Relaxed structures from a DFT study of Pt on Si's site at the 90° Shockley partial in Si (Fd-3m)

They can include metastable forms and reference structures, such as a clean host or a free molecule. Learned potentials proposed many of the starting structures, and made any amorphous part.

The defect in the dipole's cell (PtSi575, charge +2), relaxed in r2SCAN:
576
Lattice="18.8602 -18.9094 0.0129 21.0645 18.9094 -0.0214 0 0 15.3992" pbc="T T T"
Si 19.636 -16.149 0.014
Si 21.829 -15.348 0.019
Si 15.062 -12.998 0.011
Si 21.735 -12.987 0.014
Si 17.285 -12.205 0.015
Si 23.922 -12.156 0.014
Si 10.544 -9.872 0.016
Si 17.256 -9.838 0.014
Si 23.898 -9.81 0.013
Si 19.482 -9.054 0.014
Si 19.513 -6.692 0.018
Si 26.128 -6.681 0.009
Si 8.261 -5.887 0.01
Si 15.065 -5.899 0.009
Si 21.738 -5.903 0.017
Si 28.332 -5.894 0.006
Si 15.165 -3.531 0.01
Si 21.839 -3.546 0.024
Si 28.381 -3.527 0.038
Si 3.683 -2.76 0.017
Si 17.438 -2.758 0.013
Si 24.063 -2.749 0.025
Si 17.739 -0.407 0.021
Si 24.358 -0.406 0.024
Si 1.081 0.395 0.02
Si 19.978 0.395 0.006
Si 20.262 2.747 0.015
Si 34.002 2.704 0.004
Si 7.338 2.79 0.003
Si 13.743 2.895 0.021
Si 29.306 3.408 0.04
Si 22.512 3.537 0.015
Si 36.217 3.545 -0.003
Si 15.953 3.603 0.012
Si 29.351 5.811 0.02
Si 16.017 5.939 0.012
Si 22.622 5.898 0.011
Si 31.598 6.633 -0.003
Si 18.228 6.707 0.007
Si 24.868 6.666 0.011
Si 24.898 9.036 0.005
Si 11.64 9.07 -0.011
Si 18.251 9.056 0.005
Si 13.85 9.826 0.022
Si 20.46 9.845 0
Si 27.131 9.823 0.014
Si 13.824 12.16 0.048
Si 20.426 12.204 -0.007
Si 27.106 12.2 0
Si 22.637 12.989 -0.007
Si 22.537 15.351 -0.013
Si 30.605 -2.857 0.149
Si 3.345 -0.4 0.077
Si 7.628 0.427 0.073
Si 13.348 0.613 0.268
Si 31.1 -0.61 0.64
Si 11.133 0.616 1.26
Si 33.319 -0.595 1.641
Si 11.718 -3.427 1.81
Si 10.576 2.867 1.764
Si 16.315 -16.146 1.933
Si 18.521 -15.348 1.939
Si 18.416 -12.988 1.937
Si 25.021 -12.956 1.925
Si 13.889 -12.258 1.935
Si 20.626 -12.199 1.937
Si 13.888 -9.865 1.929
Si 20.593 -9.839 1.936
Si 27.185 -9.811 1.909
Si 16.127 -9.065 1.94
Si 29.401 -9.076 1.918
Si 9.429 -9.045 1.942
Si 22.802 -9.041 1.939
Si 29.396 -6.75 1.922
Si 16.161 -6.687 1.945
Si 22.83 -6.688 1.941
Si 9.435 -6.64 1.931
Si 18.406 -5.909 1.943
Si 25.045 -5.904 1.936
Si 11.685 -5.827 1.871
Si 25.131 -3.553 1.943
Si 4.835 -3.538 1.946
Si 33.747 -2.883 1.915
Si 20.757 -2.753 1.946
Si 14.054 -2.702 1.914
Si 27.552 -0.408 1.913
Si 23.254 0.399 1.927
Si 37.696 0.4 1.889
Si 23.609 2.741 1.941
Si 4.074 2.761 1.933
Si 16.967 2.754 1.943
Si 32.721 3.382 1.922
Si 19.193 3.542 1.941
Si 25.907 3.475 1.93
Si 6.228 3.609 1.906
Si 12.711 3.73 1.925
Si 32.714 5.797 1.917
Si 19.3 5.9 1.934
Si 25.988 5.856 1.928
Si 12.733 6.039 1.933
Si 14.951 6.736 1.937
Si 21.524 6.692 1.934
Si 8.341 6.773 1.864
Si 28.267 9.023 1.937
Si 14.955 9.065 1.943
Si 21.56 9.055 1.928
Si 17.156 9.845 1.928
Si 23.786 9.838 1.927
Si 17.118 12.192 1.92
Si 23.76 12.206 1.922
Si 19.314 12.986 1.917
Si 25.983 13.004 1.925
Si 19.208 15.341 1.904
Si 21.4 16.14 1.909
Si 21.072 18.5 1.91
Si 31.598 -6.009 2.012
Si 18.51 -3.543 1.952
Si 27.343 -2.768 1.975
Si 7.06 -2.709 1.956
Si 14.527 -0.372 2.016
Si 21.006 -0.397 1.951
Si 4.477 0.412 1.997
Si 16.745 0.398 1.971
Si 30.371 2.639 2.022
Si 28.247 6.623 1.958
Si 31.578 -3.687 2.078
Si 6.789 -0.342 2.107
Si 29.767 0.337 2.298
Si 11.235 -0.342 3.468
Si 34.261 0.342 3.648
Si 9.468 3.685 3.698
Si 26.087 -9.068 3.843
Si 12.773 -9.034 3.847
Si 12.789 -6.634 3.827
Si 10.659 -2.65 3.758
Si 36.568 -0.414 3.768
Si 1.096 0.401 3.835
Si 26.494 0.374 3.818
Si 33.982 2.706 3.817
Si 13.684 2.784 3.834
Si 36.207 3.532 3.828
Si 9.447 6.01 3.767
Si 11.64 6.78 3.85
Si 24.914 9.055 3.848
Si 20.417 12.193 3.844
Si 27.149 12.249 3.846
Si 22.628 12.978 3.845
Si 22.52 15.339 3.835
Si 18.112 16.147 3.827
Si 19.642 -16.147 3.864
Si 21.832 -15.345 3.869
Si 15.059 -13.009 3.854
Si 21.728 -12.991 3.863
Si 17.283 -12.214 3.86
Si 23.924 -12.195 3.86
Si 10.545 -9.873 3.862
Si 17.257 -9.847 3.86
Si 23.886 -9.849 3.86
Si 19.482 -9.061 3.861
Si 19.516 -6.698 3.863
Si 26.09 -6.741 3.856
Si 28.306 -6.037 3.852
Si 15.049 -5.872 3.868
Si 21.74 -5.905 3.864
Si 8.324 -5.806 3.864
Si 28.326 -3.732 3.864
Si 34.817 -3.606 3.864
Si 15.122 -3.494 3.878
Si 21.843 -3.547 3.866
Si 8.311 -3.391 3.855
Si 3.659 -2.769 3.861
Si 24.067 -2.757 3.865
Si 17.413 -2.745 3.878
Si 3.33 -0.408 3.864
Si 17.706 -0.393 3.942
Si 24.278 -0.402 3.858
Si 13.432 0.426 3.911
Si 19.966 0.398 3.903
Si 20.267 2.75 3.869
Si 26.979 2.697 3.893
Si 7.293 2.893 3.858
Si 15.903 3.549 3.864
Si 22.517 3.543 3.863
Si 29.353 5.819 3.912
Si 15.995 5.903 3.862
Si 22.629 5.907 3.859
Si 31.604 6.632 3.851
Si 18.211 6.683 3.858
Si 24.876 6.678 3.85
Si 18.241 9.037 3.85
Si 11.635 9.102 3.853
Si 13.859 9.814 3.873
Si 20.451 9.833 3.853
Si 27.152 9.857 3.854
Si 13.844 12.136 3.9
Si 16.023 12.958 3.853
Si 30.463 -2.871 4.006
Si 29.317 3.421 3.972
Si 7.7 0.602 4.123
Si 29.9 -0.621 4.498
Si 9.904 0.607 5.126
Si 27.697 -0.618 5.53
Si 10.443 2.852 5.631
Si 11.709 -3.436 5.743
Si 33.427 -0.426 5.677
Si 37.7 0.396 5.69
Si 8.355 6.749 5.718
Si 21.102 18.509 5.735
Si 16.295 -16.154 5.778
Si 18.507 -15.358 5.788
Si 18.407 -12.996 5.788
Si 25.019 -12.944 5.799
Si 13.937 -12.207 5.78
Si 20.618 -12.209 5.789
Si 13.912 -9.83 5.77
Si 20.583 -9.85 5.789
Si 27.192 -9.827 5.764
Si 22.792 -9.06 5.784
Si 29.4 -9.064 5.793
Si 9.43 -9.048 5.788
Si 16.146 -9.048 5.783
Si 16.177 -6.679 5.783
Si 22.814 -6.711 5.789
Si 29.399 -6.743 5.797
Si 9.434 -6.648 5.786
Si 31.606 -6.004 5.83
Si 18.421 -5.906 5.788
Si 25.025 -5.942 5.782
Si 11.68 -5.833 5.765
Si 4.818 -3.554 5.779
Si 25.088 -3.606 5.789
Si 18.53 -3.545 5.791
Si 27.298 -2.897 5.77
Si 20.778 -2.751 5.794
Si 33.708 -2.791 5.766
Si 7.029 -2.71 5.771
Si 14.016 -2.696 5.826
Si 21.057 -0.399 5.811
Si 4.313 0.405 5.819
Si 23.291 0.405 5.803
Si 16.954 2.749 5.795
Si 4.075 2.771 5.783
Si 23.6 2.754 5.795
Si 19.189 3.535 5.792
Si 25.871 3.531 5.795
Si 32.858 3.509 5.776
Si 6.236 3.628 5.802
Si 12.655 3.589 5.758
Si 12.699 5.936 5.765
Si 19.299 5.897 5.786
Si 25.974 5.894 5.788
Si 32.781 5.882 5.77
Si 14.916 6.691 5.785
Si 21.527 6.684 5.786
Si 28.228 6.667 5.806
Si 14.939 9.03 5.795
Si 21.56 9.047 5.779
Si 28.259 9.05 5.786
Si 17.147 9.814 5.774
Si 23.788 9.822 5.779
Si 17.124 12.159 5.764
Si 23.756 12.192 5.77
Si 19.312 12.984 5.766
Si 25.976 12.989 5.77
Si 19.218 15.345 5.755
Si 21.41 16.143 5.76
Si 31.583 -3.682 5.872
Si 6.523 -0.376 5.883
Si 16.587 0.405 5.868
Si 30.634 2.68 5.873
Si 14.264 -0.334 5.96
Si 31.245 0.372 6.114
Si 9.811 -0.374 7.313
Si 26.772 0.332 7.529
Si 10.407 -2.682 7.599
Si 36.728 -0.409 7.646
Si 34.522 0.374 7.574
Si 9.463 3.677 7.591
Si 9.437 6 7.647
Si 19.635 -16.15 7.716
Si 21.828 -15.35 7.719
Si 15.068 -12.994 7.711
Si 21.733 -12.989 7.715
Si 17.289 -12.202 7.715
Si 23.92 -12.161 7.715
Si 10.549 -9.863 7.715
Si 17.259 -9.834 7.714
Si 23.896 -9.817 7.713
Si 12.784 -9.052 7.697
Si 19.485 -9.051 7.714
Si 26.105 -9.035 7.689
Si 12.814 -6.666 7.677
Si 19.518 -6.687 7.718
Si 26.128 -6.696 7.705
Si 8.261 -5.886 7.71
Si 15.069 -5.896 7.71
Si 21.746 -5.899 7.715
Si 28.342 -5.932 7.717
Si 28.391 -3.59 7.722
Si 34.813 -3.633 7.665
Si 8.184 -3.512 7.699
Si 15.169 -3.528 7.713
Si 21.857 -3.537 7.722
Si 3.683 -2.76 7.719
Si 17.443 -2.756 7.718
Si 24.092 -2.75 7.714
Si 17.752 -0.405 7.735
Si 24.46 -0.408 7.658
Si 1.078 0.394 7.725
Si 19.999 0.394 7.73
Si 20.268 2.747 7.722
Si 27.03 2.688 7.672
Si 34.015 2.707 7.701
Si 7.337 2.79 7.704
Si 13.741 2.897 7.721
Si 29.335 3.441 7.731
Si 22.518 3.536 7.725
Si 36.225 3.549 7.696
Si 15.951 3.604 7.715
Si 29.363 5.834 7.713
Si 16.016 5.941 7.714
Si 22.624 5.897 7.717
Si 31.609 6.646 7.694
Si 11.642 6.747 7.688
Si 18.227 6.709 7.709
Si 24.871 6.659 7.725
Si 24.9 9.033 7.713
Si 11.639 9.071 7.696
Si 18.251 9.058 7.705
Si 13.853 9.817 7.718
Si 20.46 9.846 7.702
Si 27.131 9.824 7.715
Si 13.832 12.147 7.74
Si 20.425 12.205 7.694
Si 27.105 12.201 7.701
Si 16.025 12.939 7.679
Si 22.637 12.989 7.695
Si 22.537 15.351 7.689
Si 18.112 16.134 7.676
Si 30.605 -2.861 7.826
Si 3.344 -0.4 7.779
Si 7.626 0.426 7.773
Si 13.344 0.614 7.97
Si 31.165 -0.614 8.279
Si 11.13 0.616 8.961
Si 33.345 -0.61 9.328
Si 11.718 -3.426 9.509
Si 27.65 -0.413 9.549
Si 10.574 2.868 9.464
Si 16.316 -16.146 9.637
Si 18.522 -15.347 9.641
Si 18.417 -12.986 9.638
Si 25.02 -12.956 9.627
Si 13.897 -12.251 9.634
Si 20.627 -12.197 9.638
Si 13.893 -9.858 9.629
Si 20.596 -9.837 9.637
Si 27.183 -9.812 9.613
Si 16.132 -9.06 9.641
Si 29.4 -9.079 9.632
Si 9.431 -9.043 9.642
Si 22.805 -9.037 9.638
Si 29.394 -6.755 9.64
Si 16.168 -6.682 9.646
Si 22.838 -6.683 9.639
Si 9.435 -6.639 9.63
Si 18.415 -5.904 9.644
Si 25.054 -5.897 9.629
Si 11.686 -5.825 9.571
Si 4.834 -3.538 9.648
Si 25.157 -3.544 9.639
Si 33.759 -2.897 9.605
Si 27.377 -2.77 9.645
Si 14.054 -2.701 9.614
Si 20.78 -2.749 9.648
Si 23.386 0.38 9.62
Si 37.699 0.401 9.607
Si 23.637 2.731 9.64
Si 4.073 2.76 9.634
Si 16.967 2.755 9.644
Si 25.935 3.446 9.643
Si 32.739 3.396 9.617
Si 19.193 3.543 9.643
Si 6.227 3.609 9.607
Si 12.709 3.731 9.626
Si 26.003 5.839 9.643
Si 32.723 5.808 9.615
Si 19.3 5.901 9.636
Si 12.732 6.04 9.635
Si 14.949 6.738 9.638
Si 21.525 6.692 9.637
Si 8.34 6.773 9.567
Si 28.268 9.025 9.637
Si 14.954 9.067 9.645
Si 21.56 9.055 9.63
Si 17.155 9.846 9.628
Si 23.786 9.838 9.631
Si 17.118 12.192 9.621
Si 23.76 12.206 9.624
Si 19.313 12.987 9.619
Si 25.983 13.004 9.626
Si 19.209 15.341 9.607
Si 21.399 16.14 9.612
Si 21.073 18.501 9.621
Si 31.602 -6.029 9.698
Si 31.594 -3.713 9.742
Si 18.525 -3.538 9.653
Si 7.059 -2.709 9.657
Si 14.526 -0.371 9.716
Si 21.09 -0.4 9.651
Si 4.476 0.412 9.699
Si 16.744 0.4 9.673
Si 30.396 2.666 9.706
Si 28.255 6.625 9.658
Si 6.789 -0.343 9.807
Si 29.859 0.357 9.906
Si 11.231 -0.343 11.167
Si 34.224 0.333 11.36
Si 9.467 3.685 11.399
Si 26.088 -9.055 11.545
Si 12.775 -9.031 11.546
Si 12.791 -6.632 11.526
Si 10.658 -2.65 11.457
Si 36.546 -0.416 11.477
Si 1.098 0.403 11.542
Si 33.974 2.702 11.521
Si 13.683 2.784 11.532
Si 36.202 3.53 11.53
Si 9.446 6.011 11.469
Si 31.611 6.638 11.55
Si 24.917 9.049 11.549
Si 20.417 12.194 11.545
Si 27.149 12.247 11.546
Si 22.626 12.98 11.545
Si 22.519 15.34 11.537
Si 18.106 16.147 11.529
Si 19.642 -16.145 11.566
Si 21.833 -15.342 11.57
Si 15.058 -13.011 11.556
Si 21.73 -12.988 11.564
Si 17.283 -12.214 11.561
Si 23.925 -12.188 11.561
Si 10.548 -9.87 11.562
Si 17.26 -9.846 11.561
Si 23.889 -9.841 11.561
Si 19.486 -9.058 11.561
Si 19.524 -6.695 11.564
Si 26.092 -6.722 11.559
Si 28.297 -5.997 11.561
Si 15.052 -5.87 11.567
Si 21.75 -5.899 11.564
Si 8.324 -5.807 11.564
Si 28.336 -3.674 11.575
Si 34.813 -3.611 11.564
Si 15.126 -3.492 11.575
Si 21.862 -3.544 11.569
Si 8.311 -3.392 11.555
Si 3.658 -2.769 11.563
Si 24.093 -2.756 11.567
Si 17.418 -2.744 11.574
Si 3.331 -0.408 11.568
Si 17.724 -0.393 11.631
Si 24.404 -0.417 11.593
Si 26.689 0.279 11.555
Si 13.427 0.425 11.608
Si 19.996 0.394 11.585
Si 20.276 2.747 11.564
Si 27.038 2.663 11.624
Si 7.293 2.893 11.559
Si 22.528 3.534 11.558
Si 15.9 3.552 11.563
Si 29.364 5.826 11.61
Si 15.993 5.905 11.563
Si 22.634 5.899 11.556
Si 18.209 6.686 11.557
Si 24.883 6.668 11.553
Si 11.64 6.778 11.555
Si 18.24 9.039 11.551
Si 11.634 9.1 11.56
Si 13.856 9.817 11.576
Si 20.45 9.834 11.553
Si 27.153 9.854 11.555
Si 13.839 12.14 11.601
Si 16.021 12.955 11.554
Si 30.508 -2.89 11.659
Si 29.344 3.432 11.668
Si 7.701 0.602 11.823
Si 29.897 -0.661 12.036
Si 9.904 0.606 12.827
Si 10.444 2.851 13.331
Si 11.708 -3.437 13.442
Pt 27.911 -0.456 13.386
Si 33.344 -0.446 13.378
Si 37.687 0.394 13.392
Si 8.354 6.754 13.418
Si 21.094 18.509 13.437
Si 16.292 -16.153 13.479
Si 18.505 -15.356 13.488
Si 18.409 -12.992 13.488
Si 25.02 -12.942 13.499
Si 13.931 -12.212 13.481
Si 20.622 -12.201 13.489
Si 13.909 -9.834 13.47
Si 20.592 -9.838 13.489
Si 27.191 -9.821 13.463
Si 9.428 -9.052 13.489
Si 16.144 -9.051 13.482
Si 29.395 -9.053 13.493
Si 22.804 -9.037 13.484
Si 9.434 -6.65 13.486
Si 16.176 -6.681 13.482
Si 22.835 -6.681 13.492
Si 29.389 -6.727 13.496
Si 31.599 -5.997 13.533
Si 18.42 -5.907 13.485
Si 25.054 -5.891 13.487
Si 11.679 -5.834 13.465
Si 4.819 -3.554 13.479
Si 18.53 -3.545 13.487
Si 25.143 -3.53 13.508
Si 20.779 -2.751 13.489
Si 33.697 -2.797 13.466
Si 7.029 -2.71 13.471
Si 14.015 -2.697 13.523
Si 27.349 -2.725 13.478
Si 21.07 -0.4 13.498
Si 4.317 0.406 13.519
Si 23.312 0.394 13.494
Si 16.955 2.748 13.49
Si 23.605 2.743 13.491
Si 4.077 2.772 13.482
Si 19.189 3.535 13.484
Si 25.883 3.501 13.499
Si 32.845 3.499 13.48
Si 6.236 3.631 13.502
Si 12.656 3.586 13.458
Si 12.7 5.932 13.465
Si 19.299 5.897 13.482
Si 25.98 5.873 13.486
Si 32.773 5.875 13.472
Si 14.915 6.694 13.487
Si 21.527 6.683 13.479
Si 28.231 6.656 13.508
Si 14.937 9.035 13.498
Si 21.56 9.046 13.475
Si 28.259 9.043 13.487
Si 17.146 9.815 13.476
Si 23.787 9.825 13.474
Si 17.121 12.16 13.467
Si 23.756 12.194 13.467
Si 19.309 12.985 13.467
Si 25.976 12.989 13.469
Si 19.212 15.345 13.456
Si 21.404 16.144 13.461
Si 31.569 -3.676 13.574
Si 6.526 -0.376 13.583
Si 16.586 0.404 13.553
Si 30.615 2.67 13.579
Si 14.264 -0.335 13.652
Si 31.108 0.337 13.822
Si 9.812 -0.374 15.013
Si 10.408 -2.683 15.299
Si 36.693 -0.413 15.337
Si 26.639 0.245 15.277
Si 34.471 0.367 15.261
Si 9.464 3.677 15.29
Si 9.438 6.001 15.344
Si 12.779 -9.058 15.397
Si 26.107 -9.025 15.387
Si 12.81 -6.671 15.376
Si 34.8 -3.629 15.372
Si 8.185 -3.513 15.398
Si 26.998 2.632 15.384
Si 11.644 6.746 15.384
Si 16.02 12.943 15.381
Si 18.101 16.134 15.377
